Relaxed surfaces of YRhWO6 (Pna21)

Miller indices refer to the conventional cell with roughly a = 11.0 Å, b = 5.2 Å, c = 7.4 Å. A slab's termination, or an adsorbate's site, needn't be the most stable one. Unless it was free, the lattice is the bulk crystal's, which may come from another functional.

A (310) slab (72 O, 12 Rh, 12 W and 12 Y atoms), relaxed in r2SCAN:
108
Lattice="7.3805 0 0 0 19.0508 0 0 0 24.296" pbc="T T F"
O 6.5 1.325 7.699
O 0.699 9.444 7.763
O 0.266 4.152 8.148
O 5.45 16.082 8.234
O 3.533 4.21 8.26
O 3.223 17.591 8.317
O 0.26 17.781 8.483
Y 5.651 3.242 8.603
O 2.04 6.422 8.584
O 3.861 14.004 8.631
O 7.151 13.849 8.792
Rh 7.337 15.819 8.807
O 1.685 1.036 8.856
Rh 0.07 5.967 8.924
W 3.783 15.949 8.906
W 7.253 0.363 9.022
O 5.538 5.481 8.959
O 5.662 10.111 9.072
Y 5.543 12.432 9.093
O 1.894 15.442 9.097
Rh 3.564 0.298 9.248
W 3.648 5.888 9.195
W 0.167 9.475 9.393
Y 1.776 3.211 9.471
Y 1.816 13.282 9.557
O 5.48 18.848 9.603
Rh 3.773 9.58 9.691
O 0.391 11.444 9.715
O 4.181 7.591 9.77
O 6.954 7.777 9.828
O 3.419 11.571 9.839
O 3.985 2.166 10.073
O 7.02 2.278 10.052
O 1.876 9.151 10.209
O 0.478 5.204 10.648
O 4.159 16.237 10.627
O 3.199 5.063 10.711
O 6.868 16.163 10.71
O 0.254 18.998 11.031
O 3.364 18.982 11.163
O 5.515 12.185 11.279
O 3.216 13.567 11.48
O 1.907 2.269 11.618
O 7.098 9.721 11.612
O 4.038 9.853 11.605
O 0.522 13.652 11.602
Y 5.486 17.958 11.639
Rh 0.022 11.687 11.678
Y 5.537 8.079 11.792
Rh 7.351 1.72 11.91
W 3.721 11.855 11.861
W 3.721 1.846 12.007
O 5.637 5.795 12.105
O 1.774 15.97 12.09
O 5.465 1.118 12.205
O 1.947 11.293 12.191
W 0.03 15.242 12.289
W 0.031 5.233 12.435
Rh 3.661 15.368 12.386
Y 1.847 9.009 12.504
Rh 3.712 5.401 12.618
O 4.212 3.436 12.694
O 0.348 7.235 12.691
O 3.408 7.367 12.684
O 5.597 14.818 12.678
Y 1.796 18.18 12.657
O 6.907 3.521 12.816
O 1.825 4.903 13.017
O 7.055 17.157 13.133
O 3.945 17.141 13.265
O 3.178 0.925 13.586
O 4.169 11.884 13.648
O 6.889 12.025 13.585
O 0.469 0.851 13.669
O 5.566 7.936 14.087
O 3.33 14.81 14.244
O 0.295 14.922 14.223
O 7.109 5.517 14.457
O 3.264 9.311 14.468
O 0.491 9.497 14.526
O 4.082 5.644 14.58
Rh 0.083 7.508 14.605
Y 5.506 3.806 14.739
O 1.789 17.29 14.693
Y 5.466 13.877 14.825
W 3.857 7.613 14.903
Rh 7.255 16.79 15.048
W 7.339 11.2 15.101
O 5.584 1.646 15.199
Y 1.853 4.656 15.203
O 1.972 6.977 15.224
O 1.847 11.606 15.337
W 3.563 16.725 15.274
W 0.093 1.139 15.39
Rh 3.76 11.121 15.372
O 5.375 16.052 15.44
Rh 3.646 1.269 15.489
O 3.461 3.239 15.504
O 0.171 3.083 15.665
O 5.73 10.666 15.712
Y 1.961 13.846 15.693
O 3.95 18.357 15.813
O 7.223 12.878 16.036
O 6.913 18.548 15.979
O 1.76 1.006 16.062
O 3.956 12.936 16.148
O 4.39 7.644 16.533
O 2.81 15.763 16.597

A (310) slab with H2O added as an adsorbate (2 H, 73 O, 12 Rh, 12 W and 12 Y atoms), relaxed in r2SCAN with the first 70 atoms held:
111
Lattice="7.3805 0 0 0 19.0508 0 0 0 24.296" pbc="T T F"
O 6.5 1.325 6.449
O 0.699 9.444 6.513
O 0.266 4.152 6.898
O 3.533 4.21 7.01
O 5.45 16.082 6.984
O 3.223 17.591 7.067
O 0.26 17.781 7.233
O 2.04 6.422 7.334
Y 5.651 3.242 7.353
O 3.861 14.004 7.381
O 7.151 13.849 7.542
O 1.685 1.036 7.606
Rh 7.337 15.819 7.557
O 5.538 5.481 7.709
Rh 0.07 5.967 7.674
W 3.783 15.949 7.656
W 7.253 0.363 7.772
O 5.662 10.111 7.822
Y 5.543 12.432 7.843
O 1.894 15.442 7.847
W 3.648 5.888 7.945
Rh 3.564 0.298 7.998
W 0.167 9.475 8.143
Y 1.776 3.211 8.221
Y 1.816 13.282 8.307
Rh 3.773 9.58 8.441
O 5.48 18.848 8.353
O 4.181 7.591 8.52
O 0.391 11.444 8.465
O 6.954 7.777 8.578
O 3.419 11.571 8.589
O 3.985 2.166 8.823
O 7.02 2.278 8.802
O 1.876 9.151 8.959
O 0.478 5.204 9.398
O 4.159 16.237 9.377
O 3.199 5.063 9.461
O 6.868 16.163 9.46
O 0.254 18.998 9.781
O 3.364 18.982 9.913
O 5.515 12.185 10.029
O 3.216 13.567 10.23
O 1.907 2.269 10.368
O 7.098 9.721 10.362
O 4.038 9.853 10.355
Rh 0.022 11.687 10.428
O 0.522 13.652 10.352
Y 5.486 17.958 10.389
Y 5.537 8.079 10.542
W 3.721 11.855 10.611
Rh 7.351 1.72 10.66
W 3.721 1.846 10.757
O 1.774 15.97 10.84
O 5.637 5.795 10.855
O 1.947 11.293 10.941
O 5.465 1.118 10.955
W 0.03 15.242 11.039
Rh 3.661 15.368 11.136
W 0.031 5.233 11.185
Y 1.847 9.009 11.254
O 4.212 3.436 11.444
Rh 3.712 5.401 11.368
O 0.348 7.235 11.441
O 3.408 7.367 11.434
O 5.597 14.818 11.428
Y 1.796 18.18 11.407
O 6.907 3.521 11.566
O 1.825 4.903 11.767
O 7.055 17.157 11.883
O 3.945 17.141 12.015
O 3.177 0.929 12.337
O 6.886 12.02 12.34
O 0.469 0.849 12.421
O 4.157 11.921 12.383
O 5.565 7.931 12.859
O 3.333 14.806 12.995
O 0.296 14.916 12.973
O 7.108 5.511 13.208
O 3.264 9.3 13.179
O 4.085 5.657 13.342
O 0.505 9.483 13.273
Rh 0.088 7.504 13.356
O 1.79 17.283 13.441
Y 5.508 3.798 13.484
W 3.85 7.619 13.633
Y 5.461 13.845 13.557
W 7.365 11.196 13.85
Rh 7.256 16.778 13.795
Y 1.848 4.639 13.948
O 5.586 1.643 13.955
O 1.973 6.972 13.96
O 1.865 11.594 14.037
W 3.566 16.715 14.023
W 0.093 1.13 14.143
Rh 3.648 1.262 14.241
Rh 3.775 11.085 14.156
O 5.375 16.037 14.186
O 3.464 3.238 14.255
O 0.171 3.081 14.419
Y 1.98 13.823 14.433
O 5.77 10.643 14.492
O 3.952 18.35 14.563
O 6.916 18.543 14.73
O 1.761 1.003 14.818
O 7.242 12.867 14.791
O 3.972 12.921 14.921
O 4.307 7.772 15.307
O 2.81 15.754 15.346
H 3.83 9.313 15.934
O 3.487 10.242 16.025
H 4.127 10.716 16.572

A (310) slab with H2O added as an adsorbate (2 H, 73 O, 12 Rh, 12 W and 12 Y atoms), relaxed in r2SCAN with the first 70 atoms held:
111
Lattice="7.3805 0 0 0 19.0508 0 0 0 24.296" pbc="T T F"
O 6.5 1.325 6.449
O 0.699 9.444 6.513
O 0.266 4.152 6.898
O 3.533 4.21 7.01
O 5.45 16.082 6.984
O 3.223 17.591 7.067
O 0.26 17.781 7.233
O 2.04 6.422 7.334
Y 5.651 3.242 7.353
O 3.861 14.004 7.381
O 7.151 13.849 7.542
O 1.685 1.036 7.606
Rh 7.337 15.819 7.557
O 5.538 5.481 7.709
Rh 0.07 5.967 7.674
W 3.783 15.949 7.656
W 7.253 0.363 7.772
O 5.662 10.111 7.822
Y 5.543 12.432 7.843
O 1.894 15.442 7.847
W 3.648 5.888 7.945
Rh 3.564 0.298 7.998
W 0.167 9.475 8.143
Y 1.776 3.211 8.221
Y 1.816 13.282 8.307
Rh 3.773 9.58 8.441
O 5.48 18.848 8.353
O 4.181 7.591 8.52
O 0.391 11.444 8.465
O 6.954 7.777 8.578
O 3.419 11.571 8.589
O 3.985 2.166 8.823
O 7.02 2.278 8.802
O 1.876 9.151 8.959
O 0.478 5.204 9.398
O 4.159 16.237 9.377
O 3.199 5.063 9.461
O 6.868 16.163 9.46
O 0.254 18.998 9.781
O 3.364 18.982 9.913
O 5.515 12.185 10.029
O 3.216 13.567 10.23
O 1.907 2.269 10.368
O 7.098 9.721 10.362
O 4.038 9.853 10.355
Rh 0.022 11.687 10.428
O 0.522 13.652 10.352
Y 5.486 17.958 10.389
Y 5.537 8.079 10.542
W 3.721 11.855 10.611
Rh 7.351 1.72 10.66
W 3.721 1.846 10.757
O 1.774 15.97 10.84
O 5.637 5.795 10.855
O 1.947 11.293 10.941
O 5.465 1.118 10.955
W 0.03 15.242 11.039
Rh 3.661 15.368 11.136
W 0.031 5.233 11.185
Y 1.847 9.009 11.254
O 4.212 3.436 11.444
Rh 3.712 5.401 11.368
O 0.348 7.235 11.441
O 3.408 7.367 11.434
O 5.597 14.818 11.428
Y 1.796 18.18 11.407
O 6.907 3.521 11.566
O 1.825 4.903 11.767
O 7.055 17.157 11.883
O 3.945 17.141 12.015
O 3.178 0.924 12.336
O 6.889 12.023 12.336
O 0.475 0.851 12.421
O 4.172 11.884 12.398
O 5.569 7.935 12.839
O 3.341 14.808 13.002
O 0.312 14.895 12.977
O 7.111 5.515 13.209
O 3.267 9.31 13.218
O 4.083 5.644 13.331
O 0.499 9.49 13.279
Rh 0.087 7.505 13.356
Y 5.51 3.81 13.486
O 1.818 17.271 13.454
Y 5.477 13.865 13.573
W 3.861 7.613 13.653
W 7.339 11.192 13.849
Rh 7.308 16.742 13.838
O 5.593 1.653 13.947
Y 1.857 4.658 13.951
O 1.974 6.975 13.976
W 3.611 16.727 14.002
W 0.101 1.144 14.141
Rh 3.763 11.12 14.119
O 1.852 11.61 14.076
Rh 3.656 1.276 14.234
O 5.386 16.042 14.175
O 3.467 3.242 14.265
O 0.181 3.085 14.422
Y 1.957 13.839 14.439
O 5.731 10.654 14.457
O 3.985 18.364 14.529
O 1.77 0.999 14.818
O 7.226 12.856 14.795
O 6.92 18.569 14.755
O 3.957 12.935 14.898
O 4.389 7.642 15.285
O 2.84 15.782 15.371
O 0.369 16.295 15.841
H 1.369 16.319 15.871
H 0.041 17.116 16.242

A (310) slab with NH3 added as an adsorbate (3 H, 1 N, 72 O, 12 Rh, 12 W and 12 Y atoms), relaxed in r2SCAN with the first 70 atoms held:
112
Lattice="7.3805 0 0 0 19.0508 0 0 0 24.296" pbc="T T F"
O 6.5 1.325 6.449
O 0.699 9.444 6.513
O 0.266 4.152 6.898
O 3.533 4.21 7.01
O 5.45 16.082 6.984
O 3.223 17.591 7.067
O 0.26 17.781 7.233
O 2.04 6.422 7.334
Y 5.651 3.242 7.353
O 3.861 14.004 7.381
O 7.151 13.849 7.542
O 1.685 1.036 7.606
Rh 7.337 15.819 7.557
O 5.538 5.481 7.709
Rh 0.07 5.967 7.674
W 3.783 15.949 7.656
W 7.253 0.363 7.772
O 5.662 10.111 7.822
Y 5.543 12.432 7.843
O 1.894 15.442 7.847
W 3.648 5.888 7.945
Rh 3.564 0.298 7.998
W 0.167 9.475 8.143
Y 1.776 3.211 8.221
Y 1.816 13.282 8.307
Rh 3.773 9.58 8.441
O 5.48 18.848 8.353
O 4.181 7.591 8.52
O 0.391 11.444 8.465
O 6.954 7.777 8.578
O 3.419 11.571 8.589
O 3.985 2.166 8.823
O 7.02 2.278 8.802
O 1.876 9.151 8.959
O 0.478 5.204 9.398
O 4.159 16.237 9.377
O 3.199 5.063 9.461
O 6.868 16.163 9.46
O 0.254 18.998 9.781
O 3.364 18.982 9.913
O 5.515 12.185 10.029
O 3.216 13.567 10.23
O 1.907 2.269 10.368
O 7.098 9.721 10.362
O 4.038 9.853 10.355
Rh 0.022 11.687 10.428
O 0.522 13.652 10.352
Y 5.486 17.958 10.389
Y 5.537 8.079 10.542
W 3.721 11.855 10.611
Rh 7.351 1.72 10.66
W 3.721 1.846 10.757
O 1.774 15.97 10.84
O 5.637 5.795 10.855
O 1.947 11.293 10.941
O 5.465 1.118 10.955
W 0.03 15.242 11.039
Rh 3.661 15.368 11.136
W 0.031 5.233 11.185
Y 1.847 9.009 11.254
O 4.212 3.436 11.444
Rh 3.712 5.401 11.368
O 0.348 7.235 11.441
O 3.408 7.367 11.434
O 5.597 14.818 11.428
Y 1.796 18.18 11.407
O 6.907 3.521 11.566
O 1.825 4.903 11.767
O 7.055 17.157 11.883
O 3.945 17.141 12.015
O 3.176 0.929 12.338
O 6.897 12.018 12.341
O 0.468 0.85 12.422
O 4.158 11.922 12.374
O 5.569 7.931 12.855
O 3.328 14.807 12.992
O 0.293 14.918 12.973
O 7.109 5.51 13.21
O 3.263 9.291 13.227
O 4.083 5.643 13.334
O 0.5 9.486 13.279
Rh 0.091 7.5 13.357
O 1.787 17.285 13.441
Y 5.508 3.796 13.484
W 3.862 7.605 13.647
Y 5.449 13.843 13.555
Rh 7.253 16.778 13.796
Y 1.849 4.636 13.946
W 7.353 11.195 13.856
O 5.585 1.64 13.954
O 1.972 6.964 13.98
W 3.564 16.715 14.021
W 0.092 1.129 14.144
O 1.848 11.576 14.141
Rh 3.647 1.261 14.242
Rh 3.771 11.084 14.203
O 5.371 16.037 14.186
O 3.466 3.236 14.262
O 0.169 3.079 14.422
Y 1.969 13.833 14.423
O 5.77 10.64 14.512
O 3.95 18.349 14.563
O 6.915 18.542 14.734
O 1.759 1.003 14.82
O 7.221 12.877 14.787
O 3.96 12.938 14.934
O 4.358 7.666 15.307
O 2.801 15.753 15.343
H 3.901 9.386 16.099
N 3.51 10.334 16.062
H 2.531 10.307 16.325
H 4.007 10.953 16.696

A (310) slab (72 O, 12 Rh, 12 W and 12 Y atoms), relaxed in HSE06+D4 with the first 70 atoms held:
108
Lattice="7.3805 0 0 0 19.0508 0 0 0 24.296" pbc="T T F"
O 6.5 1.325 6.449
O 0.699 9.444 6.513
O 0.266 4.152 6.898
O 3.533 4.21 7.01
O 5.45 16.082 6.984
O 3.223 17.591 7.067
O 0.26 17.781 7.233
O 2.04 6.422 7.334
Y 5.651 3.242 7.353
O 3.861 14.004 7.381
O 7.151 13.849 7.542
O 1.685 1.036 7.606
Rh 7.337 15.819 7.557
O 5.538 5.481 7.709
Rh 0.07 5.967 7.674
W 3.783 15.949 7.656
W 7.253 0.363 7.772
O 5.662 10.111 7.822
Y 5.543 12.432 7.843
O 1.894 15.442 7.847
W 3.648 5.888 7.945
Rh 3.564 0.298 7.998
W 0.167 9.475 8.143
Y 1.776 3.211 8.221
Y 1.816 13.282 8.307
Rh 3.773 9.58 8.441
O 5.48 18.848 8.353
O 4.181 7.591 8.52
O 0.391 11.444 8.465
O 6.954 7.777 8.578
O 3.419 11.571 8.589
O 3.985 2.166 8.823
O 7.02 2.278 8.802
O 1.876 9.151 8.959
O 0.478 5.204 9.398
O 4.159 16.237 9.377
O 3.199 5.063 9.461
O 6.868 16.163 9.46
O 0.254 18.998 9.781
O 3.364 18.982 9.913
O 5.515 12.185 10.029
O 3.216 13.567 10.23
O 1.907 2.269 10.368
O 7.098 9.721 10.362
O 4.038 9.853 10.355
Rh 0.022 11.687 10.428
O 0.522 13.652 10.352
Y 5.486 17.958 10.389
Y 5.537 8.079 10.542
W 3.721 11.855 10.611
Rh 7.351 1.72 10.66
W 3.721 1.846 10.757
O 1.774 15.97 10.84
O 5.637 5.795 10.855
O 1.947 11.293 10.941
O 5.465 1.118 10.955
W 0.03 15.242 11.039
Rh 3.661 15.368 11.136
W 0.031 5.233 11.185
Y 1.847 9.009 11.254
O 4.212 3.436 11.444
Rh 3.712 5.401 11.368
O 0.348 7.235 11.441
O 3.408 7.367 11.434
O 5.597 14.818 11.428
Y 1.796 18.18 11.407
O 6.907 3.521 11.566
O 1.825 4.903 11.767
O 7.055 17.157 11.883
O 3.945 17.141 12.015
O 3.185 0.936 12.32
O 6.893 12.013 12.317
O 0.467 0.849 12.398
O 4.155 11.873 12.379
O 5.564 7.913 12.825
O 3.339 14.81 12.976
O 0.289 14.934 12.956
O 7.113 5.52 13.182
O 3.266 9.296 13.21
O 4.079 5.631 13.315
Rh 0.077 7.498 13.334
O 0.481 9.491 13.266
O 1.785 17.275 13.414
Y 5.506 3.801 13.47
W 3.848 7.598 13.615
Y 5.471 13.896 13.561
W 7.336 11.195 13.82
Rh 7.26 16.786 13.771
O 5.584 1.651 13.938
Y 1.864 4.643 13.922
O 1.964 6.96 13.926
W 3.562 16.724 13.995
W 0.093 1.144 14.106
Rh 3.755 11.109 14.089
O 1.848 11.591 14.06
Rh 3.649 1.269 14.212
O 3.47 3.224 14.225
O 5.374 16.061 14.16
O 0.168 3.08 14.373
O 5.732 10.681 14.422
Y 1.986 13.821 14.392
O 3.929 18.347 14.538
O 7.239 12.87 14.741
O 6.926 18.557 14.67
O 1.752 1.027 14.765
O 3.962 12.917 14.838
O 4.363 7.628 15.242
O 2.808 15.756 15.3

A (310) slab with H2O added as an adsorbate (2 H, 73 O, 12 Rh, 12 W and 12 Y atoms), relaxed in HSE06+D4 with the first 70 atoms held:
111
Lattice="7.3805 0 0 0 19.0508 0 0 0 24.296" pbc="T T F"
O 6.5 1.325 6.449
O 0.699 9.444 6.513
O 0.266 4.152 6.898
O 3.533 4.21 7.01
O 5.45 16.082 6.984
O 3.223 17.591 7.067
O 0.26 17.781 7.233
O 2.04 6.422 7.334
Y 5.651 3.242 7.353
O 3.861 14.004 7.381
O 7.151 13.849 7.542
O 1.685 1.036 7.606
Rh 7.337 15.819 7.557
O 5.538 5.481 7.709
Rh 0.07 5.967 7.674
W 3.783 15.949 7.656
W 7.253 0.363 7.772
O 5.662 10.111 7.822
Y 5.543 12.432 7.843
O 1.894 15.442 7.847
W 3.648 5.888 7.945
Rh 3.564 0.298 7.998
W 0.167 9.475 8.143
Y 1.776 3.211 8.221
Y 1.816 13.282 8.307
Rh 3.773 9.58 8.441
O 5.48 18.848 8.353
O 4.181 7.591 8.52
O 0.391 11.444 8.465
O 6.954 7.777 8.578
O 3.419 11.571 8.589
O 3.985 2.166 8.823
O 7.02 2.278 8.802
O 1.876 9.151 8.959
O 0.478 5.204 9.398
O 4.159 16.237 9.377
O 3.199 5.063 9.461
O 6.868 16.163 9.46
O 0.254 18.998 9.781
O 3.364 18.982 9.913
O 5.515 12.185 10.029
O 3.216 13.567 10.23
O 1.907 2.269 10.368
O 7.098 9.721 10.362
O 4.038 9.853 10.355
Rh 0.022 11.687 10.428
O 0.522 13.652 10.352
Y 5.486 17.958 10.389
Y 5.537 8.079 10.542
W 3.721 11.855 10.611
Rh 7.351 1.72 10.66
W 3.721 1.846 10.757
O 1.774 15.97 10.84
O 5.637 5.795 10.855
O 1.947 11.293 10.941
O 5.465 1.118 10.955
W 0.03 15.242 11.039
Rh 3.661 15.368 11.136
W 0.031 5.233 11.185
Y 1.847 9.009 11.254
O 4.212 3.436 11.444
Rh 3.712 5.401 11.368
O 0.348 7.235 11.441
O 3.408 7.367 11.434
O 5.597 14.818 11.428
Y 1.796 18.18 11.407
O 6.907 3.521 11.566
O 1.825 4.903 11.767
O 7.055 17.157 11.883
O 3.945 17.141 12.015
O 3.184 0.939 12.322
O 6.889 12.001 12.322
O 0.466 0.848 12.4
O 4.151 11.911 12.361
O 5.561 7.904 12.845
O 3.343 14.804 12.976
O 0.291 14.926 12.955
O 7.112 5.512 13.184
O 3.266 9.285 13.168
O 4.082 5.641 13.326
Rh 0.082 7.491 13.336
O 0.496 9.471 13.261
O 1.787 17.265 13.413
Y 5.509 3.791 13.466
Y 5.467 13.858 13.541
W 3.84 7.604 13.592
W 7.366 11.187 13.819
Rh 7.263 16.77 13.768
O 5.586 1.647 13.944
Y 1.858 4.625 13.918
O 1.966 6.954 13.912
O 1.864 11.573 14.009
W 3.569 16.71 13.994
W 0.093 1.133 14.109
Rh 3.772 11.07 14.125
Rh 3.65 1.261 14.214
O 3.472 3.222 14.226
O 5.377 16.042 14.155
O 0.167 3.077 14.379
Y 2.008 13.793 14.385
O 5.775 10.656 14.454
O 3.931 18.339 14.536
O 7.26 12.857 14.744
O 6.93 18.55 14.67
O 1.754 1.024 14.769
O 3.98 12.9 14.862
O 4.28 7.759 15.261
O 2.811 15.744 15.298
H 3.814 9.288 15.878
O 3.486 10.221 15.968
H 4.115 10.681 16.533

A (310) slab with NH3 added as an adsorbate (3 H, 1 N, 72 O, 12 Rh, 12 W and 12 Y atoms), relaxed in HSE06+D4 with the first 70 atoms held:
112
Lattice="7.3805 0 0 0 19.0508 0 0 0 24.296" pbc="T T F"
O 6.5 1.325 6.449
O 0.699 9.444 6.513
O 0.266 4.152 6.898
O 3.533 4.21 7.01
O 5.45 16.082 6.984
O 3.223 17.591 7.067
O 0.26 17.781 7.233
O 2.04 6.422 7.334
Y 5.651 3.242 7.353
O 3.861 14.004 7.381
O 7.151 13.849 7.542
O 1.685 1.036 7.606
Rh 7.337 15.819 7.557
O 5.538 5.481 7.709
Rh 0.07 5.967 7.674
W 3.783 15.949 7.656
W 7.253 0.363 7.772
O 5.662 10.111 7.822
Y 5.543 12.432 7.843
O 1.894 15.442 7.847
W 3.648 5.888 7.945
Rh 3.564 0.298 7.998
W 0.167 9.475 8.143
Y 1.776 3.211 8.221
Y 1.816 13.282 8.307
Rh 3.773 9.58 8.441
O 5.48 18.848 8.353
O 4.181 7.591 8.52
O 0.391 11.444 8.465
O 6.954 7.777 8.578
O 3.419 11.571 8.589
O 3.985 2.166 8.823
O 7.02 2.278 8.802
O 1.876 9.151 8.959
O 0.478 5.204 9.398
O 4.159 16.237 9.377
O 3.199 5.063 9.461
O 6.868 16.163 9.46
O 0.254 18.998 9.781
O 3.364 18.982 9.913
O 5.515 12.185 10.029
O 3.216 13.567 10.23
O 1.907 2.269 10.368
O 7.098 9.721 10.362
O 4.038 9.853 10.355
Rh 0.022 11.687 10.428
O 0.522 13.652 10.352
Y 5.486 17.958 10.389
Y 5.537 8.079 10.542
W 3.721 11.855 10.611
Rh 7.351 1.72 10.66
W 3.721 1.846 10.757
O 1.774 15.97 10.84
O 5.637 5.795 10.855
O 1.947 11.293 10.941
O 5.465 1.118 10.955
W 0.03 15.242 11.039
Rh 3.661 15.368 11.136
W 0.031 5.233 11.185
Y 1.847 9.009 11.254
O 4.212 3.436 11.444
Rh 3.712 5.401 11.368
O 0.348 7.235 11.441
O 3.408 7.367 11.434
O 5.597 14.818 11.428
Y 1.796 18.18 11.407
O 6.907 3.521 11.566
O 1.825 4.903 11.767
O 7.055 17.157 11.883
O 3.945 17.141 12.015
O 3.184 0.939 12.322
O 6.899 12.004 12.322
O 0.467 0.849 12.401
O 4.156 11.92 12.353
O 5.565 7.905 12.84
O 3.338 14.806 12.974
O 0.288 14.929 12.955
O 7.112 5.513 13.184
O 3.267 9.277 13.213
O 4.079 5.629 13.319
Rh 0.084 7.489 13.336
O 0.49 9.478 13.268
O 1.785 17.268 13.413
Y 5.508 3.791 13.466
Y 5.453 13.857 13.54
W 3.852 7.591 13.605
W 7.352 11.189 13.824
Rh 7.26 16.773 13.768
O 5.585 1.646 13.944
Y 1.86 4.624 13.916
O 1.965 6.95 13.929
W 3.567 16.713 13.992
W 0.093 1.134 14.109
O 1.846 11.561 14.107
Rh 3.649 1.261 14.214
O 3.472 3.22 14.231
Rh 3.766 11.074 14.167
O 5.372 16.044 14.155
O 0.167 3.077 14.38
Y 1.996 13.807 14.374
O 5.773 10.657 14.472
O 3.931 18.339 14.537
O 7.239 12.869 14.741
O 6.928 18.551 14.671
O 1.752 1.023 14.772
O 3.965 12.92 14.876
O 4.332 7.654 15.261
O 2.801 15.746 15.295
H 3.874 9.362 16.034
N 3.507 10.319 16.008
H 2.533 10.316 16.281
H 4.027 10.913 16.643
